Relaxed surfaces of Mn3Ir7Al6 (P4mm)

Miller indices refer to the conventional cell with roughly a = 4.2 Å, c = 12.1 Å. A slab's termination, or an adsorbate's site, needn't be the most stable one. Unless it was free, the lattice is the bulk crystal's, which may come from another functional.

A (100) slab (36 Al, 42 Ir and 18 Mn atoms), relaxed in r2SCAN with the first 32 atoms held:
96
Lattice="4.2262 0 0 0 24.3896 0 0 0 24.8854" pbc="T T F"
Mn 2.113 0.005 11.386
Ir 0 1.602 11.386
Al 2.113 3.053 11.386
Ir 0 4.609 11.386
Al 2.113 6.09 11.386
Ir 0 7.629 11.386
Al 2.113 9.117 11.386
Mn 0 10.759 11.386
Mn 2.113 12.2 11.386
Ir 0 13.797 11.386
Al 2.113 15.247 11.386
Ir 0 16.804 11.386
Al 2.113 18.285 11.386
Ir 0 19.824 11.386
Al 2.113 21.312 11.386
Mn 0 22.953 11.386
Mn 0 0.005 13.499
Ir 2.113 1.608 13.499
Al 0 3.053 13.499
Ir 2.113 4.612 13.499
Al 0 6.09 13.499
Ir 2.113 7.593 13.499
Al 0 9.117 13.499
Ir 2.113 10.589 13.499
Mn 0 12.2 13.499
Ir 2.113 13.803 13.499
Al 0 15.247 13.499
Ir 2.113 16.806 13.499
Al 0 18.285 13.499
Ir 2.113 19.788 13.499
Al 0 21.312 13.499
Ir 2.113 22.784 13.499
Al 2.113 3.148 7.026
Al 2.113 6.062 7.011
Al 2.113 15.343 7.026
Al 2.113 18.257 7.011
Mn 2.113 0.169 7.068
Al 2.113 8.905 7.095
Mn 0 10.628 7.129
Mn 2.113 12.364 7.068
Al 2.113 21.099 7.095
Mn 0 22.823 7.129
Ir 0 1.705 7.252
Ir 0 4.626 7.268
Ir 0 7.598 7.26
Ir 0 13.899 7.252
Ir 0 16.82 7.268
Ir 0 19.793 7.26
Mn 0 0.03 9.199
Ir 2.113 10.614 9.206
Mn 0 12.225 9.199
Ir 2.113 22.808 9.206
Ir 2.113 1.609 9.3
Al 0 3.098 9.287
Ir 2.113 4.604 9.331
Al 0 6.09 9.268
Ir 2.113 7.588 9.339
Al 0 9.073 9.266
Ir 2.113 13.804 9.3
Al 0 15.293 9.287
Ir 2.113 16.799 9.331
Al 0 18.285 9.268
Ir 2.113 19.782 9.339
Al 0 21.268 9.266
Mn 2.113 0.035 15.647
Ir 0 1.589 15.608
Al 2.113 3.086 15.618
Ir 0 4.602 15.557
Al 2.113 6.091 15.639
Ir 0 7.634 15.55
Al 2.113 9.061 15.615
Mn 2.113 12.23 15.647
Ir 0 13.784 15.608
Al 2.113 15.28 15.618
Ir 0 16.797 15.557
Al 2.113 18.285 15.639
Ir 0 19.829 15.55
Al 2.113 21.256 15.615
Mn 0 10.728 15.725
Mn 0 22.922 15.725
Ir 2.113 1.643 17.619
Ir 2.113 4.603 17.624
Ir 2.113 7.585 17.624
Ir 2.113 10.545 17.57
Ir 2.113 13.837 17.619
Ir 2.113 16.798 17.624
Ir 2.113 19.78 17.624
Ir 2.113 22.74 17.57
Al 0 3.107 17.846
Al 0 6.094 17.847
Al 0 15.302 17.846
Al 0 18.288 17.847
Mn 0 0.046 17.937
Al 0 9.03 17.909
Mn 0 12.24 17.937
Al 0 21.225 17.909

A (001) slab (12 Al, 14 Ir and 6 Mn atoms, net moment 0.1 μB), relaxed in r2SCAN with the first 20 atoms held:
32
Lattice="4.2262 0 0 0 4.2262 0 0 0 37.2683" pbc="T T F"
Ir 0 0 11.764
Ir 2.113 2.113 11.766
Al 2.113 0 13.245
Al 0 2.113 13.245
Ir 2.113 2.113 14.748
Ir 0 0 14.784
Al 2.113 0 16.272
Al 0 2.113 16.272
Ir 2.113 2.113 17.744
Mn 0 0 17.914
Mn 2.113 0 19.355
Mn 0 2.113 19.355
Ir 0 0 20.952
Ir 2.113 2.113 20.958
Al 2.113 0 22.402
Al 0 2.113 22.402
Ir 0 0 23.959
Ir 2.113 2.113 23.961
Al 2.113 0 25.44
Al 0 2.113 25.44
Mn 2.113 0 7.185
Mn 0 2.113 7.185
Ir 0 0 8.757
Ir 2.113 2.113 8.765
Al 2.113 0 10.212
Al 0 2.113 10.212
Ir 2.113 2.113 26.91
Ir 0 0 26.957
Al 2.113 0 28.498
Al 0 2.113 28.498
Ir 2.113 2.113 29.831
Mn 0 0 30.338

A (201) slab (36 Al, 42 Ir and 18 Mn atoms, net moment 0.8 μB), relaxed in r2SCAN with the first 36 atoms held:
96
Lattice="4.2262 0 0 0 24.7531 0 0 0 26.5663" pbc="T T F"
Ir 2.113 9.351 11.049
Mn 0 21.895 11.078
Mn 0 10.938 11.324
Mn 2.113 23.315 11.324
Ir 0 0.135 11.597
Ir 2.113 12.518 11.598
Al 2.113 1.565 11.844
Al 0 13.941 11.844
Ir 0 3.098 12.11
Ir 2.113 15.477 12.111
Al 2.113 4.558 12.363
Al 0 16.934 12.363
Ir 0 6.074 12.626
Ir 2.113 18.415 12.62
Al 2.113 7.54 12.88
Al 0 19.917 12.88
Ir 2.113 21.367 13.131
Mn 0 9.158 13.16
Mn 2.113 10.578 13.406
Mn 0 22.954 13.406
Ir 0 12.151 13.679
Ir 2.113 24.534 13.68
Al 0 1.204 13.926
Al 2.113 13.58 13.926
Ir 2.113 2.74 14.193
Ir 0 15.114 14.192
Al 0 4.197 14.445
Al 2.113 16.573 14.445
Ir 2.113 5.678 14.702
Ir 0 18.09 14.708
Al 0 7.179 14.962
Al 2.113 19.556 14.962
Ir 2.113 8.629 15.213
Mn 0 21.173 15.242
Mn 0 10.217 15.488
Mn 2.113 22.593 15.488
Mn 0 12.061 7.027
Mn 2.113 24.162 7.171
Ir 0 1.006 7.581
Al 2.113 2.432 7.607
Ir 2.113 13.456 7.583
Al 0 14.893 7.568
Ir 0 3.879 8.064
Al 2.113 5.326 8.068
Ir 2.113 16.291 8.062
Al 0 17.763 8.097
Al 0 20.667 8.537
Ir 0 6.808 8.568
Al 2.113 8.127 8.636
Ir 2.113 19.195 8.575
Mn 0 9.762 8.988
Mn 2.113 11.306 9.064
Ir 2.113 22.096 9.066
Mn 0 23.648 9.063
Ir 0 12.873 9.53
Ir 2.113 0.496 9.561
Al 0 1.978 9.792
Al 2.113 14.379 9.801
Ir 2.113 3.452 10.09
Ir 0 15.847 10.09
Al 0 4.937 10.277
Al 2.113 17.34 10.271
Ir 2.113 6.386 10.603
Ir 0 18.831 10.611
Al 0 7.862 10.803
Al 2.113 20.255 10.796
Ir 2.113 11.778 15.734
Ir 0 24.146 15.732
Al 2.113 0.855 16.001
Al 0 13.248 15.999
Ir 0 2.349 16.201
Ir 2.113 14.739 16.212
Al 2.113 3.789 16.518
Al 0 16.187 16.519
Ir 0 5.311 16.716
Ir 2.113 17.673 16.7
Al 2.113 6.742 16.999
Al 0 19.117 16.987
Ir 2.113 20.669 17.377
Mn 0 8.45 17.602
Mn 2.113 9.997 17.736
Ir 0 11.513 17.75
Mn 0 22.36 17.744
Ir 2.113 23.858 17.737
Al 0 0.493 18.23
Ir 2.113 1.974 18.235
Al 2.113 12.914 18.222
Ir 0 14.405 18.243
Al 0 3.367 18.712
Ir 2.113 4.856 18.721
Ir 0 17.311 18.74
Al 2.113 15.767 18.758
Al 2.113 18.567 19.099
Al 0 6.221 19.212
Ir 2.113 7.683 19.158
Mn 0 20.225 19.252

A (101) slab (36 Al, 42 Ir and 18 Mn atoms), relaxed in r2SCAN with the first 40 atoms held:
96
Lattice="4.2262 0 0 0 25.8127 0 0 0 25.8316" pbc="T T F"
Ir 2.113 3.665 10.669
Mn 0 10.166 10.685
Ir 2.113 16.572 10.669
Mn 0 23.072 10.685
Al 0 5.062 11.153
Mn 2.113 11.527 11.157
Al 0 17.969 11.153
Mn 2.113 24.434 11.157
Ir 2.113 6.483 11.645
Ir 2.113 19.389 11.645
Ir 0 0.13 11.68
Ir 0 13.036 11.68
Al 0 7.923 12.144
Al 0 20.829 12.144
Al 2.113 1.5 12.155
Al 2.113 14.407 12.155
Ir 2.113 9.313 12.626
Ir 2.113 22.219 12.626
Ir 0 2.971 12.665
Ir 0 15.878 12.665
Al 2.113 4.37 13.15
Al 2.113 17.277 13.15
Mn 0 10.835 13.154
Mn 0 23.742 13.154
Ir 0 5.825 13.654
Ir 2.113 12.35 13.679
Ir 0 18.731 13.654
Ir 2.113 25.256 13.679
Al 2.113 7.231 14.141
Al 2.113 20.137 14.141
Al 0 0.809 14.152
Al 0 13.715 14.152
Ir 2.113 2.282 14.662
Mn 0 8.782 14.678
Ir 2.113 15.188 14.662
Mn 0 21.688 14.678
Al 0 3.679 15.146
Al 0 16.585 15.146
Mn 2.113 10.143 15.15
Mn 2.113 23.05 15.15
Mn 2.113 0.12 7.184
Mn 2.113 13.027 7.184
Al 0 6.55 7.314
Al 0 19.457 7.314
Ir 0 1.641 7.848
Ir 2.113 7.958 7.816
Ir 0 14.547 7.848
Ir 2.113 20.865 7.816
Al 2.113 3.037 8.033
Al 0 9.427 7.977
Al 2.113 15.944 8.033
Al 0 22.333 7.977
Ir 0 4.389 8.697
Ir 2.113 10.719 8.746
Ir 0 17.295 8.697
Ir 2.113 23.625 8.746
Al 2.113 5.743 8.98
Mn 0 12.236 8.978
Al 2.113 18.65 8.98
Mn 0 25.142 8.978
Ir 2.113 0.821 9.719
Ir 2.113 13.728 9.719
Ir 0 7.221 9.754
Ir 0 20.128 9.754
Al 0 2.222 10.198
Al 2.113 8.59 10.165
Al 0 15.128 10.198
Al 2.113 21.497 10.165
Ir 2.113 5.094 15.573
Ir 0 11.622 15.627
Ir 2.113 18 15.573
Ir 0 24.528 15.627
Al 2.113 0.143 16.107
Al 0 6.492 16.074
Al 2.113 13.05 16.107
Al 0 19.398 16.074
Ir 0 1.617 16.616
Ir 0 14.523 16.616
Ir 2.113 7.945 16.69
Ir 2.113 20.851 16.69
Al 2.113 2.961 17.294
Mn 0 9.507 17.305
Al 2.113 15.868 17.294
Mn 0 22.414 17.305
Ir 0 4.489 17.545
Ir 2.113 10.955 17.536
Ir 0 17.395 17.545
Ir 2.113 23.861 17.536
Al 2.113 5.652 18.093
Al 2.113 18.559 18.093
Al 0 12.318 18.177
Al 0 25.225 18.177
Ir 2.113 0.714 18.427
Ir 2.113 13.62 18.427
Mn 0 7.217 18.513
Mn 0 20.123 18.513
